Relaxed structures from a DFT study of the reaction CH3* + H* → CH4(g) (recombinative desorption) at two neighbouring rebonded atoms at a step's foot (Si-CH3 and Si-H) on otherwise Cl-covered Si(001)-2×1 with rebonded SB steps

They can include metastable forms and reference structures, such as a clean host or a free molecule. Learned potentials proposed many of the starting structures, and made any amorphous part.

A slab (Cl26H64Si204), relaxed in r2SCAN+rVV10 with the first 128 atoms held:
294
Lattice="15.3748 0 0 0 30.7495 0 0 0 25" pbc="T T F"
H 1.922 0.789 6
H 5.766 0.789 6
H 9.609 0.789 6
H 13.453 0.789 6
H 1.922 3.055 6
H 5.766 3.055 6
H 9.609 3.055 6
H 13.453 3.055 6
H 1.922 4.633 6
H 5.766 4.633 6
H 9.609 4.633 6
H 13.453 4.633 6
H 1.922 6.899 6
H 5.766 6.899 6
H 9.609 6.899 6
H 13.453 6.899 6
H 1.922 8.476 6
H 5.766 8.476 6
H 9.609 8.476 6
H 13.453 8.476 6
H 1.922 10.742 6
H 5.766 10.742 6
H 9.609 10.742 6
H 13.453 10.742 6
H 1.922 12.32 6
H 5.766 12.32 6
H 9.609 12.32 6
H 13.453 12.32 6
H 1.922 14.586 6
H 5.766 14.586 6
H 9.609 14.586 6
H 13.453 14.586 6
H 1.922 16.164 6
H 5.766 16.164 6
H 9.609 16.164 6
H 13.453 16.164 6
H 1.922 18.43 6
H 5.766 18.43 6
H 9.609 18.43 6
H 13.453 18.43 6
H 1.922 20.007 6
H 5.766 20.007 6
H 9.609 20.007 6
H 13.453 20.007 6
H 1.922 22.273 6
H 5.766 22.273 6
H 9.609 22.273 6
H 13.453 22.273 6
H 1.922 23.851 6
H 5.766 23.851 6
H 9.609 23.851 6
H 13.453 23.851 6
H 1.922 26.117 6
H 5.766 26.117 6
H 9.609 26.117 6
H 13.453 26.117 6
H 1.922 27.695 6
H 5.766 27.695 6
H 9.609 27.695 6
H 13.453 27.695 6
H 1.922 29.961 6
H 5.766 29.961 6
H 9.609 29.961 6
H 13.453 29.961 6
Si 1.922 1.922 6.968
Si 5.766 1.922 6.968
Si 9.609 1.922 6.968
Si 13.453 1.922 6.968
Si 1.922 5.766 6.968
Si 5.766 5.766 6.968
Si 9.609 5.766 6.968
Si 13.453 5.766 6.968
Si 1.922 9.609 6.968
Si 5.766 9.609 6.968
Si 9.609 9.609 6.968
Si 13.453 9.609 6.968
Si 1.922 13.453 6.968
Si 5.766 13.453 6.968
Si 9.609 13.453 6.968
Si 13.453 13.453 6.968
Si 1.922 17.297 6.968
Si 5.766 17.297 6.968
Si 9.609 17.297 6.968
Si 13.453 17.297 6.968
Si 1.922 21.14 6.968
Si 5.766 21.14 6.968
Si 9.609 21.14 6.968
Si 13.453 21.14 6.968
Si 1.922 24.984 6.968
Si 5.766 24.984 6.968
Si 9.609 24.984 6.968
Si 13.453 24.984 6.968
Si 1.922 28.828 6.968
Si 5.766 28.828 6.968
Si 9.609 28.828 6.968
Si 13.453 28.828 6.968
Si 0 1.922 8.327
Si 3.844 1.922 8.327
Si 7.687 1.922 8.327
Si 11.531 1.922 8.327
Si 0 5.766 8.327
Si 3.844 5.766 8.327
Si 7.687 5.766 8.327
Si 11.531 5.766 8.327
Si 0 9.609 8.327
Si 3.844 9.609 8.327
Si 7.687 9.609 8.327
Si 11.531 9.609 8.327
Si 0 13.453 8.327
Si 3.844 13.453 8.327
Si 7.687 13.453 8.327
Si 11.531 13.453 8.327
Si 0 17.297 8.327
Si 3.844 17.297 8.327
Si 7.687 17.297 8.327
Si 11.531 17.297 8.327
Si 0 21.14 8.327
Si 3.844 21.14 8.327
Si 7.687 21.14 8.327
Si 11.531 21.14 8.327
Si 0 24.984 8.327
Si 3.844 24.984 8.327
Si 7.687 24.984 8.327
Si 11.531 24.984 8.327
Si 0 28.828 8.327
Si 3.844 28.828 8.327
Si 7.687 28.828 8.327
Si 11.531 28.828 8.327
Si 0 3.844 9.632
Si 3.844 3.844 9.632
Si 7.687 3.843 9.632
Si 11.531 3.843 9.632
Si 3.858 11.529 9.617
Si 7.673 11.527 9.624
Si 11.544 11.527 9.624
Si 15.361 11.528 9.618
Si 3.86 26.909 9.619
Si 7.671 26.909 9.619
Si 11.547 26.909 9.619
Si 15.359 26.909 9.619
Si 3.867 15.381 9.668
Si 7.662 15.381 9.668
Si 11.557 15.381 9.668
Si 15.351 15.381 9.668
Si 3.876 19.218 9.708
Si 7.655 19.218 9.708
Si 11.564 19.218 9.708
Si 15.342 19.218 9.708
Si 3.868 23.056 9.669
Si 7.663 23.056 9.669
Si 11.555 23.056 9.669
Si 15.35 23.056 9.669
Si -0.001 7.72 9.789
Si 3.845 7.72 9.789
Si 7.686 7.72 9.79
Si 11.532 7.72 9.789
Si 3.846 30.717 9.789
Si 7.685 30.717 9.789
Si 11.533 30.717 9.789
Si 15.373 30.717 9.789
Si 1.922 11.513 10.886
Si 9.609 11.507 10.902
Si 1.922 26.921 10.885
Si 9.609 26.921 10.885
Si 1.922 3.843 10.953
Si 5.765 3.843 10.953
Si 9.609 3.841 10.952
Si 13.453 3.842 10.953
Si 5.764 11.584 10.955
Si 13.453 11.585 10.955
Si 1.922 15.388 10.953
Si 9.61 15.391 10.951
Si 1.922 19.218 11.003
Si 9.609 19.219 11.002
Si 1.922 23.047 10.954
Si 9.609 23.047 10.954
Si 5.766 26.85 10.957
Si 13.453 26.85 10.957
Si 5.764 15.429 11.07
Si 13.454 15.43 11.07
Si 5.766 23.007 11.071
Si 13.453 23.007 11.071
Si 1.922 7.767 11.225
Si 5.766 7.785 11.233
Si 9.609 7.768 11.227
Si 13.453 7.784 11.232
Si 5.765 19.218 11.167
Si 13.453 19.218 11.167
Si 1.922 30.669 11.224
Si 5.766 30.652 11.234
Si 9.609 30.669 11.225
Si 13.453 30.652 11.234
Si 1.922 13.416 12.185
Si 9.609 13.421 12.183
Si 1.922 25.018 12.186
Si 9.609 25.018 12.186
Si 5.759 13.474 12.337
Si 13.46 13.474 12.337
Si 1.922 17.275 12.308
Si 9.609 17.276 12.307
Si 1.922 21.16 12.308
Si 9.609 21.161 12.308
Si 5.766 24.961 12.341
Si 13.453 24.961 12.341
Si 1.922 1.99 12.424
Si 5.765 1.984 12.422
Si 9.609 1.99 12.424
Si 13.453 1.984 12.422
Si 1.922 5.695 12.423
Si 5.765 5.702 12.42
Si 9.609 5.694 12.42
Si 13.454 5.702 12.421
Si 1.922 9.844 12.528
Si 5.769 9.871 12.545
Si 13.451 9.87 12.544
Si 5.765 17.274 12.546
Si 13.453 17.274 12.546
Si 5.766 21.162 12.547
Si 13.453 21.162 12.547
Si 1.922 28.591 12.524
Si 5.765 28.562 12.547
Si 9.609 28.59 12.524
Si 13.453 28.562 12.547
Si 9.607 9.831 12.55
Si -0.001 2.629 13.632
Si 3.845 2.629 13.632
Si 7.686 2.629 13.632
Si 11.533 2.629 13.632
Si -0.001 5.055 13.631
Si 3.845 5.055 13.631
Si 7.686 5.055 13.627
Si 11.533 5.055 13.627
Si 0.054 13.13 13.582
Si 3.79 13.13 13.582
Si 7.736 13.137 13.571
Si 11.483 13.139 13.572
Si 0.052 25.305 13.583
Si 3.792 25.305 13.583
Si 7.739 25.305 13.583
Si 11.479 25.305 13.583
Si 0.015 10.626 13.731
Si 3.829 10.626 13.731
Si 7.702 10.643 13.707
Si 11.517 10.645 13.7
Si 0.019 27.808 13.735
Si 3.824 27.808 13.735
Si 7.707 27.808 13.735
Si 11.512 27.808 13.735
Si 0.104 17.18 13.801
Si 3.739 17.18 13.801
Si 7.792 17.18 13.8
Si 11.427 17.181 13.799
Si 0.104 21.256 13.801
Si 3.739 21.256 13.801
Si 7.792 21.256 13.801
Si 11.427 21.257 13.801
Si 0.702 15.065 14.903
Si 3.142 15.065 14.903
Si 8.388 15.064 14.901
Si 10.83 15.066 14.901
Si 0.702 23.371 14.904
Si 3.142 23.371 14.904
Si 8.389 23.371 14.904
Si 10.83 23.371 14.904
Si 0.706 19.218 14.978
Si 3.138 19.218 14.978
Si 8.393 19.218 14.977
Si 10.825 19.218 14.977
Cl 0 1.914 15.565
Cl 3.844 1.914 15.565
Cl 7.687 1.916 15.566
Cl 11.531 1.917 15.566
Cl 0 5.77 15.565
Cl 3.844 5.77 15.565
Cl 7.687 5.774 15.562
Cl 11.531 5.774 15.562
Cl 3.854 9.939 15.681
Cl 15.362 9.938 15.68
Cl 0.018 28.499 15.68
Cl 3.826 28.499 15.68
Cl 7.705 28.499 15.68
Cl 11.513 28.5 15.68
Cl 0.044 15.089 16.858
Cl 3.8 15.089 16.858
Cl 7.731 15.089 16.857
Cl 11.488 15.091 16.856
Cl 0.035 19.218 16.928
Cl 3.809 19.218 16.928
Cl 7.722 19.218 16.927
Cl 11.496 19.218 16.927
Cl 0.043 23.346 16.858
Cl 3.801 23.346 16.858
Cl 7.73 23.346 16.858
Cl 11.488 23.346 16.858

A slab (CCl26H70Si204), relaxed in r2SCAN+rVV10 with the first 128 atoms held:
301
Lattice="15.3748 0 0 0 30.7495 0 0 0 25" pbc="T T F"
H 1.922 0.789 6
H 5.766 0.789 6
H 9.609 0.789 6
H 13.453 0.789 6
H 1.922 3.055 6
H 5.766 3.055 6
H 9.609 3.055 6
H 13.453 3.055 6
H 1.922 4.633 6
H 5.766 4.633 6
H 9.609 4.633 6
H 13.453 4.633 6
H 1.922 6.899 6
H 5.766 6.899 6
H 9.609 6.899 6
H 13.453 6.899 6
H 1.922 8.476 6
H 5.766 8.476 6
H 9.609 8.476 6
H 13.453 8.476 6
H 1.922 10.742 6
H 5.766 10.742 6
H 9.609 10.742 6
H 13.453 10.742 6
H 1.922 12.32 6
H 5.766 12.32 6
H 9.609 12.32 6
H 13.453 12.32 6
H 1.922 14.586 6
H 5.766 14.586 6
H 9.609 14.586 6
H 13.453 14.586 6
H 1.922 16.164 6
H 5.766 16.164 6
H 9.609 16.164 6
H 13.453 16.164 6
H 1.922 18.43 6
H 5.766 18.43 6
H 9.609 18.43 6
H 13.453 18.43 6
H 1.922 20.007 6
H 5.766 20.007 6
H 9.609 20.007 6
H 13.453 20.007 6
H 1.922 22.273 6
H 5.766 22.273 6
H 9.609 22.273 6
H 13.453 22.273 6
H 1.922 23.851 6
H 5.766 23.851 6
H 9.609 23.851 6
H 13.453 23.851 6
H 1.922 26.117 6
H 5.766 26.117 6
H 9.609 26.117 6
H 13.453 26.117 6
H 1.922 27.695 6
H 5.766 27.695 6
H 9.609 27.695 6
H 13.453 27.695 6
H 1.922 29.961 6
H 5.766 29.961 6
H 9.609 29.961 6
H 13.453 29.961 6
Si 1.922 1.922 6.968
Si 5.766 1.922 6.968
Si 9.609 1.922 6.968
Si 13.453 1.922 6.968
Si 1.922 5.766 6.968
Si 5.766 5.766 6.968
Si 9.609 5.766 6.968
Si 13.453 5.766 6.968
Si 1.922 9.609 6.968
Si 5.766 9.609 6.968
Si 9.609 9.609 6.968
Si 13.453 9.609 6.968
Si 1.922 13.453 6.968
Si 5.766 13.453 6.968
Si 9.609 13.453 6.968
Si 13.453 13.453 6.968
Si 1.922 17.297 6.968
Si 5.766 17.297 6.968
Si 9.609 17.297 6.968
Si 13.453 17.297 6.968
Si 1.922 21.14 6.968
Si 5.766 21.14 6.968
Si 9.609 21.14 6.968
Si 13.453 21.14 6.968
Si 1.922 24.984 6.968
Si 5.766 24.984 6.968
Si 9.609 24.984 6.968
Si 13.453 24.984 6.968
Si 1.922 28.828 6.968
Si 5.766 28.828 6.968
Si 9.609 28.828 6.968
Si 13.453 28.828 6.968
Si 0 1.922 8.327
Si 3.844 1.922 8.327
Si 7.687 1.922 8.327
Si 11.531 1.922 8.327
Si 0 5.766 8.327
Si 3.844 5.766 8.327
Si 7.687 5.766 8.327
Si 11.531 5.766 8.327
Si 0 9.609 8.327
Si 3.844 9.609 8.327
Si 7.687 9.609 8.327
Si 11.531 9.609 8.327
Si 0 13.453 8.327
Si 3.844 13.453 8.327
Si 7.687 13.453 8.327
Si 11.531 13.453 8.327
Si 0 17.297 8.327
Si 3.844 17.297 8.327
Si 7.687 17.297 8.327
Si 11.531 17.297 8.327
Si 0 21.14 8.327
Si 3.844 21.14 8.327
Si 7.687 21.14 8.327
Si 11.531 21.14 8.327
Si 0 24.984 8.327
Si 3.844 24.984 8.327
Si 7.687 24.984 8.327
Si 11.531 24.984 8.327
Si 0 28.828 8.327
Si 3.844 28.828 8.327
Si 7.687 28.828 8.327
Si 11.531 28.828 8.327
Si 0 3.844 9.632
Si 3.843 3.844 9.632
Si 7.687 3.844 9.632
Si 11.531 3.844 9.632
Si 3.86 11.528 9.62
Si 7.67 11.528 9.62
Si 11.545 11.529 9.619
Si 15.357 11.529 9.618
Si 3.86 26.909 9.619
Si 7.671 26.909 9.619
Si 11.547 26.909 9.619
Si 15.359 26.909 9.619
Si 3.869 15.38 9.67
Si 7.663 15.38 9.67
Si 11.555 15.38 9.669
Si 15.351 15.38 9.67
Si 3.876 19.218 9.708
Si 7.655 19.218 9.708
Si 11.565 19.219 9.707
Si 15.343 19.218 9.708
Si 3.868 23.056 9.669
Si 7.663 23.056 9.669
Si 11.556 23.056 9.669
Si 15.351 23.056 9.669
Si 3.847 7.72 9.79
Si 7.686 7.72 9.79
Si 11.532 7.72 9.789
Si 15.371 7.72 9.789
Si 3.846 30.717 9.789
Si 7.686 30.717 9.789
Si 11.533 30.718 9.789
Si 15.373 30.717 9.789
Si 1.92 11.515 10.884
Si 9.607 11.514 10.884
Si 1.922 26.921 10.885
Si 9.609 26.921 10.885
Si 1.922 3.843 10.953
Si 5.765 3.843 10.953
Si 9.609 3.844 10.952
Si 13.453 3.844 10.953
Si 5.764 11.583 10.96
Si 13.453 11.586 10.954
Si 1.923 15.387 10.955
Si 9.609 15.385 10.955
Si 1.923 19.217 11.003
Si 9.611 19.219 11
Si 1.922 23.047 10.954
Si 9.61 23.047 10.954
Si 5.766 26.849 10.957
Si 13.453 26.85 10.957
Si 5.766 15.423 11.074
Si 13.453 15.428 11.07
Si 5.766 23.007 11.071
Si 13.453 23.007 11.071
Si 1.921 7.766 11.222
Si 5.767 7.788 11.236
Si 9.61 7.776 11.227
Si 13.451 7.788 11.235
Si 5.766 19.217 11.166
Si 13.454 19.218 11.167
Si 1.922 30.669 11.225
Si 5.766 30.652 11.235
Si 9.609 30.67 11.225
Si 13.453 30.652 11.235
Si 1.925 13.415 12.189
Si 9.605 13.414 12.188
Si 1.922 25.018 12.186
Si 9.61 25.019 12.186
Si 5.767 13.468 12.347
Si 13.453 13.472 12.339
Si 1.924 17.274 12.309
Si 9.613 17.277 12.303
Si 1.923 21.16 12.308
Si 9.61 21.16 12.307
Si 5.766 24.961 12.341
Si 13.453 24.961 12.341
Si 1.922 1.991 12.424
Si 5.766 1.985 12.423
Si 9.609 1.992 12.425
Si 13.453 1.986 12.423
Si 1.922 5.696 12.424
Si 5.765 5.703 12.42
Si 9.609 5.699 12.419
Si 13.454 5.704 12.42
Si 1.916 9.844 12.521
Si 9.609 9.856 12.53
Si 13.442 9.879 12.548
Si 5.766 17.273 12.544
Si 13.454 17.274 12.546
Si 5.766 21.161 12.546
Si 13.454 21.161 12.547
Si 1.922 28.59 12.524
Si 5.766 28.562 12.548
Si 9.609 28.591 12.524
Si 13.453 28.562 12.548
Si 5.775 9.875 12.554
Si -0.001 2.63 13.632
Si 3.845 2.63 13.632
Si 7.686 2.633 13.633
Si 11.532 2.632 13.632
Si 3.845 5.056 13.631
Si 7.686 5.059 13.626
Si 11.532 5.058 13.626
Si 15.373 5.056 13.63
Si 0.051 13.131 13.581
Si 3.793 13.123 13.589
Si 7.74 13.118 13.593
Si 11.48 13.12 13.579
Si 0.052 25.304 13.583
Si 3.792 25.304 13.583
Si 7.74 25.304 13.582
Si 11.479 25.304 13.583
Si 0.011 10.628 13.729
Si 3.822 10.614 13.728
Si 7.712 10.62 13.75
Si 11.509 10.625 13.748
Si 0.019 27.808 13.735
Si 3.825 27.808 13.735
Si 7.707 27.808 13.735
Si 11.512 27.808 13.735
Si 0.105 17.179 13.801
Si 3.741 17.178 13.802
Si 7.795 17.181 13.791
Si 11.428 17.178 13.798
Si 0.105 21.256 13.801
Si 3.74 21.255 13.801
Si 7.793 21.255 13.799
Si 11.427 21.255 13.801
Si 0.703 15.064 14.904
Si 3.144 15.061 14.905
Si 8.392 15.072 14.898
Si 10.833 15.06 14.895
Si 0.702 23.37 14.904
Si 3.143 23.37 14.904
Si 8.389 23.369 14.903
Si 10.83 23.37 14.904
Si 0.706 19.217 14.977
Si 3.139 19.216 14.978
Si 8.394 19.216 14.975
Si 10.826 19.216 14.976
H 7.727 10.12 15.152
H 11.501 10.133 15.154
Cl 0 1.916 15.565
Cl 3.844 1.915 15.565
Cl 7.687 1.922 15.568
Cl 11.531 1.92 15.567
Cl 0 5.771 15.564
Cl 3.844 5.767 15.566
Cl 7.687 5.786 15.559
Cl 11.531 5.78 15.56
Cl 3.798 9.878 15.659
Cl 15.348 9.939 15.679
Cl 0.018 28.499 15.68
Cl 3.826 28.499 15.68
Cl 7.705 28.499 15.68
Cl 11.513 28.5 15.68
H 6.032 12.313 16.287
Cl 0.045 15.089 16.859
Cl 3.805 15.085 16.86
Cl 11.489 15.085 16.852
Cl 7.754 15.175 16.858
Cl 0.035 19.218 16.927
Cl 3.809 19.217 16.928
Cl 7.721 19.219 16.924
Cl 11.496 19.216 16.927
Cl 0.043 23.346 16.858
Cl 3.801 23.346 16.858
Cl 7.73 23.345 16.857
Cl 11.488 23.346 16.858
C 6.34 11.948 17.268
H 6.099 10.892 17.351
H 7.411 12.098 17.389
H 5.804 12.51 18.03

A slab (CCl26H68Si204), relaxed in r2SCAN+rVV10 with the first 128 atoms held:
299
Lattice="15.3748 0 0 0 30.7495 0 0 0 25" pbc="T T F"
H 1.922 0.789 6
H 5.766 0.789 6
H 9.609 0.789 6
H 13.453 0.789 6
H 1.922 3.055 6
H 5.766 3.055 6
H 9.609 3.055 6
H 13.453 3.055 6
H 1.922 4.633 6
H 5.766 4.633 6
H 9.609 4.633 6
H 13.453 4.633 6
H 1.922 6.899 6
H 5.766 6.899 6
H 9.609 6.899 6
H 13.453 6.899 6
H 1.922 8.476 6
H 5.766 8.476 6
H 9.609 8.476 6
H 13.453 8.476 6
H 1.922 10.742 6
H 5.766 10.742 6
H 9.609 10.742 6
H 13.453 10.742 6
H 1.922 12.32 6
H 5.766 12.32 6
H 9.609 12.32 6
H 13.453 12.32 6
H 1.922 14.586 6
H 5.766 14.586 6
H 9.609 14.586 6
H 13.453 14.586 6
H 1.922 16.164 6
H 5.766 16.164 6
H 9.609 16.164 6
H 13.453 16.164 6
H 1.922 18.43 6
H 5.766 18.43 6
H 9.609 18.43 6
H 13.453 18.43 6
H 1.922 20.007 6
H 5.766 20.007 6
H 9.609 20.007 6
H 13.453 20.007 6
H 1.922 22.273 6
H 5.766 22.273 6
H 9.609 22.273 6
H 13.453 22.273 6
H 1.922 23.851 6
H 5.766 23.851 6
H 9.609 23.851 6
H 13.453 23.851 6
H 1.922 26.117 6
H 5.766 26.117 6
H 9.609 26.117 6
H 13.453 26.117 6
H 1.922 27.695 6
H 5.766 27.695 6
H 9.609 27.695 6
H 13.453 27.695 6
H 1.922 29.961 6
H 5.766 29.961 6
H 9.609 29.961 6
H 13.453 29.961 6
Si 1.922 1.922 6.968
Si 5.766 1.922 6.968
Si 9.609 1.922 6.968
Si 13.453 1.922 6.968
Si 1.922 5.766 6.968
Si 5.766 5.766 6.968
Si 9.609 5.766 6.968
Si 13.453 5.766 6.968
Si 1.922 9.609 6.968
Si 5.766 9.609 6.968
Si 9.609 9.609 6.968
Si 13.453 9.609 6.968
Si 1.922 13.453 6.968
Si 5.766 13.453 6.968
Si 9.609 13.453 6.968
Si 13.453 13.453 6.968
Si 1.922 17.297 6.968
Si 5.766 17.297 6.968
Si 9.609 17.297 6.968
Si 13.453 17.297 6.968
Si 1.922 21.14 6.968
Si 5.766 21.14 6.968
Si 9.609 21.14 6.968
Si 13.453 21.14 6.968
Si 1.922 24.984 6.968
Si 5.766 24.984 6.968
Si 9.609 24.984 6.968
Si 13.453 24.984 6.968
Si 1.922 28.828 6.968
Si 5.766 28.828 6.968
Si 9.609 28.828 6.968
Si 13.453 28.828 6.968
Si 0 1.922 8.327
Si 3.844 1.922 8.327
Si 7.687 1.922 8.327
Si 11.531 1.922 8.327
Si 0 5.766 8.327
Si 3.844 5.766 8.327
Si 7.687 5.766 8.327
Si 11.531 5.766 8.327
Si 0 9.609 8.327
Si 3.844 9.609 8.327
Si 7.687 9.609 8.327
Si 11.531 9.609 8.327
Si 0 13.453 8.327
Si 3.844 13.453 8.327
Si 7.687 13.453 8.327
Si 11.531 13.453 8.327
Si 0 17.297 8.327
Si 3.844 17.297 8.327
Si 7.687 17.297 8.327
Si 11.531 17.297 8.327
Si 0 21.14 8.327
Si 3.844 21.14 8.327
Si 7.687 21.14 8.327
Si 11.531 21.14 8.327
Si 0 24.984 8.327
Si 3.844 24.984 8.327
Si 7.687 24.984 8.327
Si 11.531 24.984 8.327
Si 0 28.828 8.327
Si 3.844 28.828 8.327
Si 7.687 28.828 8.327
Si 11.531 28.828 8.327
Si 0 3.843 9.632
Si 3.843 3.844 9.632
Si 7.686 3.843 9.631
Si 11.531 3.843 9.631
Si 3.859 11.529 9.618
Si 7.672 11.526 9.626
Si 11.541 11.527 9.625
Si 15.358 11.529 9.615
Si 3.86 26.909 9.619
Si 7.671 26.909 9.619
Si 11.547 26.909 9.619
Si 15.359 26.909 9.619
Si 3.868 15.381 9.669
Si 7.662 15.381 9.669
Si 11.557 15.381 9.668
Si 15.353 15.381 9.669
Si 3.876 19.218 9.708
Si 7.655 19.218 9.708
Si 11.566 19.219 9.707
Si 15.344 19.218 9.708
Si 3.868 23.056 9.669
Si 7.663 23.056 9.669
Si 11.556 23.056 9.669
Si 15.351 23.056 9.669
Si 3.845 7.719 9.789
Si 7.685 7.72 9.789
Si 11.532 7.72 9.789
Si 15.373 7.719 9.787
Si 3.845 30.717 9.789
Si 7.686 30.718 9.789
Si 11.533 30.718 9.789
Si 15.372 30.718 9.789
Si 9.608 3.84 10.95
Si 1.919 11.515 10.881
Si 9.607 11.506 10.907
Si 1.922 26.921 10.885
Si 9.609 26.921 10.885
Si 1.921 3.843 10.953
Si 5.765 3.842 10.953
Si 13.453 3.843 10.953
Si 5.764 11.583 10.96
Si 13.452 11.586 10.954
Si 1.924 15.387 10.955
Si 9.61 15.39 10.952
Si 1.923 19.217 11.003
Si 9.611 19.22 11
Si 1.922 23.047 10.954
Si 9.61 23.048 10.953
Si 5.766 26.849 10.957
Si 13.453 26.85 10.957
Si 5.764 15.425 11.073
Si 13.455 15.43 11.069
Si 5.766 23.007 11.071
Si 13.453 23.007 11.071
Si 1.921 7.765 11.222
Si 5.766 7.784 11.233
Si 9.609 7.769 11.225
Si 13.453 7.785 11.231
Si 5.766 19.218 11.166
Si 13.454 19.218 11.167
Si 1.922 30.669 11.224
Si 5.766 30.652 11.234
Si 9.61 30.67 11.226
Si 13.452 30.653 11.235
Si 1.924 13.414 12.187
Si 9.606 13.422 12.188
Si 1.922 25.018 12.186
Si 9.61 25.019 12.186
Si 5.761 13.471 12.346
Si 13.46 13.474 12.337
Si 1.924 17.274 12.309
Si 9.613 17.278 12.303
Si 1.923 21.16 12.309
Si 9.611 21.161 12.307
Si 5.766 24.961 12.341
Si 13.453 24.962 12.341
Si 1.921 1.99 12.424
Si 5.765 1.984 12.422
Si 9.61 1.991 12.426
Si 13.452 1.986 12.424
Si 1.921 5.696 12.424
Si 5.764 5.701 12.42
Si 9.607 5.695 12.415
Si 13.454 5.703 12.418
Si 1.917 9.844 12.517
Si 5.77 9.868 12.55
Si 13.45 9.871 12.542
Si 5.766 17.273 12.545
Si 13.455 17.274 12.546
Si 5.766 21.161 12.546
Si 13.454 21.162 12.547
Si 1.922 28.59 12.524
Si 5.766 28.562 12.547
Si 9.609 28.591 12.524
Si 13.453 28.563 12.548
Si 9.612 9.828 12.555
Si -0.001 2.63 13.632
Si 3.845 2.629 13.631
Si 7.685 2.63 13.631
Si 11.532 2.636 13.635
Si 3.845 5.055 13.631
Si 7.685 5.056 13.626
Si 11.53 5.064 13.623
Si 15.372 5.056 13.63
Si 0.054 13.128 13.582
Si 3.791 13.121 13.588
Si 7.737 13.137 13.585
Si 11.483 13.137 13.571
Si 0.052 25.304 13.583
Si 3.792 25.304 13.583
Si 7.739 25.305 13.582
Si 11.48 25.305 13.583
Si 0.014 10.625 13.728
Si 3.82 10.611 13.728
Si 7.704 10.64 13.71
Si 11.52 10.642 13.707
Si 0.019 27.808 13.735
Si 3.825 27.808 13.735
Si 7.707 27.808 13.735
Si 11.512 27.808 13.735
Si 0.106 17.178 13.801
Si 3.742 17.177 13.802
Si 7.795 17.184 13.791
Si 11.429 17.182 13.798
Si 0.105 21.255 13.801
Si 3.74 21.255 13.801
Si 7.793 21.257 13.799
Si 11.428 21.257 13.8
Si 0.703 15.062 14.904
Si 3.144 15.06 14.904
Si 8.393 15.08 14.903
Si 10.834 15.066 14.899
Si 0.702 23.37 14.904
Si 3.143 23.37 14.904
Si 8.389 23.371 14.903
Si 10.83 23.371 14.904
Si 0.707 19.217 14.978
Si 3.139 19.216 14.978
Si 8.394 19.219 14.975
Si 10.826 19.218 14.976
Cl 11.517 5.818 15.544
Cl 0.001 1.915 15.565
Cl 3.843 1.914 15.564
Cl 7.685 1.918 15.566
Cl 11.531 1.926 15.57
Cl 3.844 5.767 15.566
Cl 7.688 5.776 15.56
Cl 15.371 5.771 15.565
Cl 3.781 9.877 15.66
Cl 15.354 9.936 15.677
Cl 0.018 28.499 15.68
Cl 3.826 28.499 15.68
Cl 7.705 28.5 15.68
Cl 11.513 28.501 15.68
H 5.936 12.39 16.306
H 6.407 10.793 16.936
Cl 0.047 15.087 16.86
Cl 3.809 15.081 16.857
Cl 11.493 15.087 16.855
Cl 7.754 15.19 16.863
Cl 0.036 19.217 16.928
Cl 3.809 19.218 16.929
Cl 7.72 19.223 16.924
Cl 11.496 19.217 16.927
Cl 0.044 23.346 16.858
Cl 3.801 23.346 16.858
Cl 7.73 23.346 16.857
Cl 11.488 23.347 16.858
H 7.553 12.156 17.014
C 6.506 11.867 17.076
H 6.113 12.15 18.05
